Relaxed structures: F-43m BeTe(110) on I4/mmm Ba2SnO4(001)

3 cells of BeTe(110) on 4 of Ba2SnO4(001), with [1-10] along [010]; the film is strained by +3.8% and −2.1% in the plane and +0.4% along its normal. The learned potential PET-MAD placed the film on the substrate, for up to three pairs of terminations. DFT then relaxed up to 6 Å on each side of the interface, with the rest of the substrate held and the rest of the film rigid, and the same atoms of each slab alone.

The interface (24 Ba, 30 Be, 48 O, 12 Sn and 30 Te atoms), relaxed in r2SCAN+rVV10:
144
Lattice="4.1438 0 0 0 16.5752 0 0 0 53.76" pbc="T T F"
O 4.139 0.004 7.382
O 4.139 4.147 7.382
O 4.139 8.291 7.382
O 4.139 12.435 7.382
Ba 2.072 2.072 7.479
Ba 2.072 6.216 7.479
Ba 2.072 10.36 7.479
Ba 2.072 14.504 7.479
O 2.069 0.001 9.424
Sn 4.14 0.001 9.421
O 4.142 2.074 9.424
O 2.069 4.144 9.424
Sn 4.14 4.145 9.421
O 4.142 6.217 9.424
O 2.069 8.288 9.424
Sn 4.14 8.289 9.421
O 4.142 10.361 9.424
O 2.069 12.432 9.424
Sn 4.14 12.432 9.421
O 4.142 14.505 9.424
Ba 2.067 2.071 11.366
Ba 2.067 6.215 11.366
Ba 2.067 10.359 11.366
Ba 2.067 14.503 11.366
O 4.143 0.005 11.49
O 4.143 4.149 11.49
O 4.143 8.293 11.49
O 4.143 12.436 11.49
O 2.072 2.072 13.987
O 2.072 6.216 13.987
O 2.072 10.36 13.987
O 2.072 14.503 13.987
Ba 0 0 14.111
Ba 0 4.144 14.111
Ba 0 8.288 14.111
Ba 0 12.431 14.111
O 2.072 0 16.058
O 0 2.072 16.058
Sn 2.072 2.072 16.058
O 2.072 4.144 16.058
O 0 6.216 16.058
Sn 2.072 6.216 16.058
O 2.072 8.288 16.058
O 0 10.36 16.058
Sn 2.072 10.36 16.058
O 2.072 12.431 16.058
O 0 14.503 16.058
Sn 2.072 14.503 16.058
Ba 0 0 18.004
Ba 0 4.144 18.004
Ba 0 8.288 18.004
Ba 0 12.431 18.004
O 2.072 2.072 18.128
O 2.072 6.216 18.128
O 2.072 10.36 18.128
O 2.072 14.503 18.128
O 0.002 4.123 20.634
O 0.003 8.286 20.609
O 0.003 12.45 20.629
O 0.003 0.001 20.656
Ba 2.074 6.207 20.741
Ba 2.074 10.371 20.741
Ba 2.074 2.059 20.765
Ba 2.074 14.512 20.765
O 0.003 2.068 22.733
Sn 0.002 4.141 22.707
O 2.074 4.141 22.696
O 0.002 6.216 22.673
Sn 0.002 8.292 22.674
O 2.075 8.29 22.666
O 0.003 10.362 22.667
Sn 0.003 12.433 22.703
O 2.075 12.434 22.698
O 0.003 14.502 22.723
Sn 0.003 16.569 22.738
O 2.075 16.573 22.729
Ba 2.074 6.239 24.59
Ba 2.073 10.341 24.608
Ba 2.074 2.091 24.651
O 0.004 8.306 24.714
O 0.004 12.411 24.744
Ba 2.074 14.476 24.67
O 0.003 4.164 24.755
O 0.003 16.553 24.786
Te 2.09 0.696 28.094
Te 2.09 11.822 28.077
Te 2.091 6.225 28.173
Be 0.018 16.19 28.636
Be 0.019 5.101 28.651
Be 0.018 10.724 28.664
Be 2.09 1.982 30.189
Te 0.018 3.345 30.242
Be 2.09 7.563 30.207
Te 0.018 8.93 30.229
Be 2.09 13.068 30.191
Te 0.018 14.432 30.238
Te 2.09 0.62 32.23
Be 0.018 4.787 32.239
Te 2.089 6.158 32.225
Be 0.018 10.322 32.249
Te 2.09 11.684 32.224
Be 0.018 15.84 32.251
Be 2.089 2.023 34.232
Te 0.018 3.387 34.23
Be 2.089 7.548 34.232
Te 0.018 8.912 34.23
Be 2.089 13.074 34.232
Te 0.018 14.437 34.23
Te 2.09 0.624 36.233
Be 0.017 4.786 36.234
Te 2.09 6.149 36.233
Be 0.017 10.311 36.234
Te 2.09 11.674 36.233
Be 0.017 15.836 36.234
Be 2.089 2.023 38.237
Te 0.018 3.387 38.236
Be 2.089 7.548 38.237
Te 0.018 8.912 38.236
Be 2.089 13.074 38.237
Te 0.018 14.437 38.236
Te 2.09 0.624 40.239
Be 0.017 4.786 40.24
Te 2.09 6.149 40.239
Be 0.017 10.311 40.24
Te 2.09 11.674 40.239
Be 0.017 15.836 40.24
Be 2.091 2.039 42.214
Te 0.02 3.397 42.24
Be 2.091 7.564 42.214
Te 0.02 8.922 42.24
Be 2.091 13.089 42.214
Te 0.02 14.447 42.24
Te 2.092 0.627 44.214
Te 2.092 6.152 44.214
Te 2.092 11.677 44.214
Be 0.02 4.78 44.29
Be 0.02 10.305 44.29
Be 0.02 15.83 44.29
Be 2.091 2.441 45.753
Be 2.091 7.966 45.753
Be 2.091 13.491 45.753
Te 0.021 3.503 46.373
Te 0.021 9.028 46.373
Te 0.021 14.553 46.373

The strained slab of F-43m BeTe(110) alone (30 Be and 30 Te atoms), relaxed in r2SCAN+rVV10:
60
Lattice="4.1438 0 0 0 16.5752 0 0 0 32" pbc="T T F"
Te 2.095 0.742 6.861
Te 2.094 6.264 6.863
Te 2.093 11.79 6.865
Be 0.02 5.202 7.483
Be 0.019 10.727 7.486
Be 0.021 16.254 7.484
Be 2.093 2.018 8.947
Be 2.093 7.541 8.945
Be 2.092 13.07 8.946
Te 0.022 3.389 9.021
Te 0.022 8.914 9.024
Te 0.021 14.442 9.022
Te 2.092 0.634 10.995
Be 0.019 4.799 11.021
Te 2.092 6.159 10.995
Be 0.019 10.326 11.023
Te 2.092 11.686 10.993
Be 0.019 15.85 11.023
Be 2.09 2.022 12.998
Te 0.019 3.385 12.996
Be 2.09 7.547 12.998
Te 0.019 8.911 12.996
Be 2.09 13.072 12.998
Te 0.019 14.436 12.996
Te 2.091 0.623 14.999
Be 0.018 4.785 15
Te 2.091 6.148 14.999
Be 0.018 10.31 15
Te 2.091 11.673 14.999
Be 0.018 15.835 15
Be 2.09 2.022 17.003
Te 0.019 3.385 17.002
Be 2.09 7.547 17.003
Te 0.019 8.911 17.002
Be 2.09 13.072 17.003
Te 0.019 14.436 17.002
Te 2.091 0.623 19.005
Be 0.018 4.785 19.006
Te 2.091 6.148 19.005
Be 0.018 10.31 19.006
Te 2.091 11.673 19.005
Be 0.018 15.835 19.006
Be 2.092 2.037 20.98
Te 0.021 3.396 21.006
Be 2.092 7.562 20.98
Te 0.021 8.921 21.006
Be 2.092 13.087 20.98
Te 0.021 14.446 21.006
Te 2.093 0.625 22.98
Te 2.093 6.15 22.98
Te 2.093 11.676 22.98
Be 0.021 4.778 23.056
Be 0.021 10.303 23.056
Be 0.021 15.829 23.056
Be 2.092 2.44 24.519
Be 2.092 7.965 24.519
Be 2.092 13.49 24.519
Te 0.022 3.502 25.139
Te 0.022 9.027 25.139
Te 0.022 14.552 25.139
